Y6AlGaCN (F-43m)

Y6AlGaCN was derived from Y3GaN (Pm-3m; itself a constructed crystal) by replacing 50% of the Ga by Al in an ordered pattern, then replacing 50% of the N by C in an ordered pattern.

Method
Structure relaxed by r2SCAN in our DFT code. Relaxed separately: the hybrid HSE06 (our DFT code) and PBEsol (our DFT code).

Computing times, on virtual CPUs of a shared AMD EPYC server
Method | k-points | One run
r2SCAN (our DFT code) | 6×6×6 | 44 s on 1 CPU
r2SCAN (VASP) | 6×6×6 | not given
PBEsol (our DFT code) | 6×6×6 | 22 s on 1 CPU
MS-B86bl (VASP) | 6×6×6 | not given
r2SCAN+rVV10 (VASP) | 6×6×6 | not given
HSE06 (our DFT code) | 6×6×6 | 57 s on 6 CPUs
One run is the wall time to compute the 10-atom cell from scratch, at fixed geometry with those k-points, plus any analysis of its bands, orbitals and charges, which differs between methods.

The formation energy's elemental references include diamond-cubic C. HSE06 tends to make a metal's bands too wide and its moments too large, so a GGA is often nearer to measurement. The density of states is a broadened average over interpolated bands, and can be 20% or more from the value at the Fermi level itself.

Structure
The crystal is cubic (F-43m). Its primitive cell in fractional coordinates:
a, b, c = 6.804, 6.804, 6.804 Å; α, β, γ = 60°, 90°, 60°
C 0.25 0.5 0.75
N 0.75 0.5 0.25
Al 0 0 0
Ga 0.5 0 0.5
Y 0.9993 0.5 0.0007
Y 0.5007 0.5 0.4993
Y 0.5007 0.9987 0.0007
Y 0.9993 0.0013 0.4993
Y 0.9993 0.5 0.4993
Y 0.5007 0.5 0.0007

Stability
At 0 K, r2SCAN finds no imaginary vibration at the zone centre, though the machine-learned potential MACE-MPA-0 finds it unstable, with imaginary vibration in a supercell of 80 atoms (down to 27i cm⁻¹). Its r2SCAN energy of mixing from Y6AlGaN2 and Y6AlGaC2 in the Fm-3m structure is −12 meV/atom.

Properties
Formation energy (eV/atom): r2SCAN gives −0.877, HSE06 gives −0.847, PBEsol gives −0.779
Volume per atom (Å³): r2SCAN gives 22.27, HSE06 gives 22.19, PBEsol gives 21.65
Bulk modulus (GPa): HSE06 gives 90, PBEsol gives 90
Density of states within 0.4 eV of E_F (states/eV per atom): r2SCAN gives 0.29, HSE06 gives 0.25, PBEsol gives 0.31
Shear modulus (GPa): HSE06 gives 73, PBEsol gives 70

It has no band gap in r2SCAN, and the states at the Fermi level are mainly Y d. It has none in HSE06 either.